Relaxed structures: Fm-3m CaF2(111) on I41/amd TiO2(101)

6 cells of CaF2(111) on 4 of TiO2(101), with [10-1] along [010]; the film is strained by +2.7% and −1.4% in the plane and −0.5% along its normal. The learned potential PET-MAD placed the film on the substrate, for up to three pairs of terminations. DFT then relaxed up to 6 Å on each side of the interface, with the rest of the substrate held and the rest of the film rigid, and the same atoms of each slab alone.

The interface (36 Ca, 72 F, 96 O and 48 Ti atoms), relaxed in r2SCAN+rVV10:
252
Lattice="3.7853 0 0 0 20.4832 0 0 0 51.84" pbc="T T F"
O 3.781 0.949 6.601
O 1.888 6.07 6.601
O 3.781 11.191 6.601
O 1.888 16.312 6.601
O 1.89 3.062 7.234
O 3.783 8.183 7.234
O 1.89 13.304 7.234
O 3.783 18.425 7.234
Ti 3.782 2.561 7.456
Ti 1.889 7.681 7.456
Ti 3.782 12.802 7.456
Ti 1.889 17.923 7.456
O 3.782 4.516 8.005
Ti 1.884 4.893 8.023
O 1.89 9.637 8.005
Ti 3.777 10.013 8.023
O 3.782 14.757 8.005
Ti 1.884 15.134 8.023
O 1.89 19.878 8.005
Ti 3.777 20.255 8.023
O 3.784 1.625 8.965
O 1.891 6.746 8.965
O 3.784 11.867 8.965
O 1.891 16.988 8.965
O 1.891 4.502 10.062
O 3.784 9.622 10.062
O 1.891 14.743 10.062
O 3.784 19.864 10.062
Ti 0.004 1.138 10.859
Ti 1.897 6.258 10.859
Ti 0.004 11.379 10.859
Ti 1.897 16.5 10.859
O 1.893 1.54 10.986
O 0 6.661 10.986
O 1.893 11.782 10.986
O 0 16.902 10.986
O 0 3.019 11.541
O 1.893 8.14 11.541
O 0 13.26 11.541
O 1.893 18.381 11.541
Ti 1.893 3.386 11.687
Ti 0 8.506 11.687
Ti 1.893 13.627 11.687
Ti 0 18.748 11.687
O 0 0.109 12.42
O 1.893 5.229 12.42
O 0 10.35 12.42
O 1.893 15.471 12.42
O 1.893 3.053 13.591
O 0 8.174 13.591
O 1.893 13.295 13.591
O 0 18.415 13.591
Ti 1.893 4.897 14.325
Ti 0 10.018 14.325
Ti 1.893 15.138 14.325
Ti 0 20.259 14.325
O 1.893 0.143 14.471
O 0 5.264 14.471
O 1.893 10.385 14.471
O 0 15.505 14.471
O 0 1.62 15.058
O 1.893 6.74 15.058
O 0 11.861 15.058
O 1.893 16.982 15.058
Ti 1.893 1.986 15.204
Ti 0 7.107 15.204
Ti 1.893 12.228 15.204
Ti 0 17.349 15.204
O 1.893 3.83 15.937
O 0 8.951 15.937
O 1.893 14.072 15.937
O 0 19.193 15.937
O 1.893 1.654 17.109
O 0 6.775 17.109
O 1.893 11.896 17.109
O 0 17.016 17.109
Ti 1.893 3.498 17.842
Ti 0 8.619 17.842
Ti 1.893 13.739 17.842
Ti 0 18.86 17.842
O 0 3.865 17.988
O 1.893 8.985 17.988
O 0 14.106 17.988
O 1.893 19.227 17.988
O 0 0.221 18.575
O 1.893 5.341 18.575
O 0 10.462 18.575
O 1.893 15.583 18.575
Ti 1.893 0.588 18.721
Ti 0 5.708 18.721
Ti 1.893 10.829 18.721
Ti 0 15.95 18.721
O 1.893 2.431 19.455
O 0 7.552 19.455
O 1.893 12.673 19.455
O 0 17.794 19.455
O 1.893 0.255 20.626
O 0 5.376 20.626
O 1.893 10.497 20.626
O 0 15.617 20.626
Ti 1.893 2.099 21.359
Ti 0 7.219 21.359
Ti 1.893 12.34 21.359
Ti 0 17.461 21.359
O 3.773 2.471 21.491
O 1.92 7.582 21.495
O 0.012 12.713 21.491
O 1.866 17.824 21.494
O 1.884 3.94 22.085
O 0.038 9.057 22.079
O 1.902 14.182 22.085
O 3.748 19.299 22.079
Ti 3.78 4.331 22.211
Ti 1.923 9.445 22.207
Ti 0.001 14.573 22.211
Ti 1.864 19.687 22.207
O 1.825 1.01 22.944
O 1.961 11.252 22.944
O 0.045 6.13 22.988
O 3.74 16.372 22.988
O 3.746 3.929 24.115
O 2.033 9.066 24.125
O 0.041 14.17 24.115
O 1.752 19.308 24.125
Ti 1.725 0.711 24.896
O 3.632 1.077 24.933
Ti 2.062 10.951 24.896
O 0.155 11.318 24.933
Ti 0.039 5.789 24.964
Ti 3.751 16.031 24.964
O 1.99 6.206 25.07
O 1.795 16.448 25.07
O 1.715 2.506 25.734
Ti 3.619 2.961 25.668
O 0.171 7.66 25.703
Ti 2.057 8.152 25.718
O 2.071 12.746 25.735
Ti 0.168 13.202 25.668
O 3.613 17.902 25.703
Ti 1.726 18.395 25.72
O 3.629 4.614 26.458
O 2.05 9.906 26.454
O 0.158 14.854 26.459
O 1.736 20.149 26.454
F 3.359 2.076 27.675
F 2.432 7.738 27.672
F 0.428 12.315 27.677
F 1.349 17.983 27.675
Ca 1.276 0.737 28.546
Ca 2.503 10.981 28.545
F 1.037 5.25 28.598
F 2.744 15.492 28.593
Ca 2.95 4.166 28.83
Ca 0.832 14.408 28.829
Ca 0.71 7.399 28.972
Ca 3.072 17.64 28.973
F 0.649 9.749 29.222
F 3.131 19.991 29.224
F 1.219 2.776 29.578
F 2.564 13.021 29.577
F 2.746 6.444 29.854
F 1.036 16.684 29.854
F 1.079 0.582 31.025
F 2.7 10.825 31.025
F 2.953 4.079 31.176
F 0.828 14.32 31.176
F 0.891 7.632 31.252
F 2.89 17.873 31.253
Ca 1.043 2.949 31.9
Ca 0.845 9.815 31.941
Ca 2.737 13.191 31.899
Ca 2.935 20.056 31.942
Ca 2.829 6.403 32.035
Ca 0.951 16.644 32.035
F 2.919 1.795 32.695
F 0.971 5.235 32.738
F 0.861 12.037 32.695
F 2.809 15.477 32.738
F 2.781 8.691 32.77
F 1 18.931 32.77
F 0.944 3.009 34.303
F 2.836 6.423 34.303
F 0.944 9.837 34.303
F 2.836 13.251 34.303
F 0.944 16.665 34.303
F 2.836 20.079 34.303
Ca 2.836 1.862 35.078
Ca 0.943 5.276 35.078
Ca 2.836 8.689 35.078
Ca 0.943 12.103 35.078
Ca 2.836 15.517 35.078
Ca 0.943 18.931 35.078
F 0.944 0.714 35.852
F 2.836 4.128 35.852
F 0.944 7.542 35.852
F 2.836 10.955 35.852
F 0.944 14.369 35.852
F 2.836 17.783 35.852
F 2.836 1.871 37.42
F 0.944 5.285 37.42
F 2.836 8.699 37.42
F 0.944 12.113 37.42
F 2.836 15.527 37.42
F 0.944 18.941 37.42
Ca 0.943 0.724 38.195
Ca 2.836 4.138 38.195
Ca 0.943 7.551 38.195
Ca 2.836 10.965 38.195
Ca 0.943 14.379 38.195
Ca 2.836 17.793 38.195
F 0.944 2.99 38.969
F 2.836 6.404 38.969
F 0.944 9.817 38.969
F 2.836 13.231 38.969
F 0.944 16.645 38.969
F 2.836 20.059 38.969
F 0.945 0.752 40.539
F 2.838 4.166 40.539
F 0.945 7.579 40.539
F 2.838 10.993 40.539
F 0.945 14.407 40.539
F 2.838 17.821 40.539
Ca 0.944 3.022 41.317
Ca 2.836 6.436 41.317
Ca 0.944 9.85 41.317
Ca 2.836 13.264 41.317
Ca 0.944 16.678 41.317
Ca 2.836 20.092 41.317
F 2.839 1.88 42.093
F 0.947 5.294 42.093
F 2.839 8.708 42.093
F 0.947 12.122 42.093
F 2.839 15.536 42.093
F 0.947 18.95 42.093
F 0.95 3.068 43.634
F 2.842 6.482 43.634
F 0.95 9.895 43.634
F 2.842 13.309 43.634
F 0.95 16.723 43.634
F 2.842 20.137 43.634
Ca 2.841 1.922 44.417
Ca 0.949 5.336 44.417
Ca 2.841 8.75 44.417
Ca 0.949 12.164 44.417
Ca 2.841 15.577 44.417
Ca 0.949 18.991 44.417
F 0.95 0.795 45.215
F 2.843 4.209 45.215
F 0.95 7.622 45.215
F 2.843 11.036 45.215
F 0.95 14.45 45.215
F 2.843 17.864 45.215

The strained slab of Fm-3m CaF2(111) alone (36 Ca and 72 F atoms), relaxed in r2SCAN+rVV10:
108
Lattice="3.7853 0 0 0 20.4832 0 0 0 30.24" pbc="T T F"
F 2.838 1.789 6.564
F 0.944 5.203 6.565
F 2.837 8.617 6.564
F 0.945 12.031 6.565
F 2.838 15.445 6.564
F 0.946 18.858 6.564
Ca 0.945 0.665 7.35
Ca 0.944 7.493 7.35
Ca 2.837 10.906 7.35
Ca 0.945 14.32 7.35
Ca 2.838 17.734 7.35
Ca 2.837 4.078 7.35
F 0.944 2.93 8.128
F 2.836 6.345 8.128
F 0.944 9.758 8.128
F 2.837 13.172 8.128
F 0.945 16.586 8.128
F 2.838 20 8.128
F 0.944 0.695 9.669
F 2.836 4.109 9.669
F 0.943 7.523 9.669
F 2.836 10.937 9.669
F 0.944 14.351 9.669
F 2.836 17.765 9.669
Ca 0.943 2.967 10.45
Ca 2.835 6.381 10.45
Ca 0.943 9.795 10.45
Ca 2.836 13.209 10.45
Ca 0.943 16.622 10.45
Ca 2.836 20.036 10.45
F 2.836 1.823 11.221
F 0.943 5.237 11.222
F 2.835 8.651 11.222
F 0.943 12.064 11.222
F 2.836 15.478 11.222
F 0.943 18.892 11.222
F 0.941 3.004 12.787
F 2.834 6.418 12.787
F 0.941 9.832 12.787
F 2.834 13.245 12.787
F 0.941 16.659 12.787
F 2.834 20.073 12.787
Ca 2.833 1.856 13.562
Ca 0.941 5.27 13.562
Ca 2.833 8.684 13.562
Ca 0.941 12.098 13.562
Ca 2.833 15.512 13.562
Ca 0.941 18.926 13.562
F 0.941 0.708 14.337
F 2.834 4.122 14.337
F 0.941 7.536 14.337
F 2.834 10.95 14.337
F 0.941 14.364 14.337
F 2.834 17.778 14.337
F 2.834 1.866 15.904
F 0.941 5.28 15.904
F 2.834 8.694 15.904
F 0.941 12.108 15.904
F 2.834 15.521 15.904
F 0.941 18.935 15.904
Ca 0.941 0.718 16.679
Ca 2.833 4.132 16.679
Ca 0.941 7.546 16.679
Ca 2.833 10.96 16.679
Ca 0.941 14.374 16.679
Ca 2.833 17.788 16.679
F 0.941 2.984 17.454
F 2.834 6.398 17.454
F 0.941 9.812 17.454
F 2.834 13.226 17.454
F 0.941 16.64 17.454
F 2.834 20.054 17.454
F 0.943 0.746 19.024
F 2.835 4.16 19.024
F 0.943 7.574 19.024
F 2.835 10.988 19.024
F 0.943 14.402 19.024
F 2.835 17.816 19.024
Ca 0.941 3.017 19.802
Ca 2.834 6.431 19.802
Ca 0.941 9.845 19.802
Ca 2.834 13.258 19.802
Ca 0.941 16.672 19.802
Ca 2.834 20.086 19.802
F 2.837 1.875 20.578
F 0.944 5.289 20.578
F 2.837 8.703 20.578
F 0.944 12.116 20.578
F 2.837 15.53 20.578
F 0.944 18.944 20.578
F 0.947 3.062 22.118
F 2.84 6.476 22.118
F 0.947 9.89 22.118
F 2.84 13.304 22.118
F 0.947 16.718 22.118
F 2.84 20.132 22.118
Ca 2.838 1.917 22.902
Ca 0.946 5.33 22.902
Ca 2.838 8.744 22.902
Ca 0.946 12.158 22.902
Ca 2.838 15.572 22.902
Ca 0.946 18.986 22.902
F 0.947 0.789 23.699
F 2.84 4.203 23.699
F 0.947 7.617 23.699
F 2.84 11.031 23.699
F 0.947 14.445 23.699
F 2.84 17.859 23.699
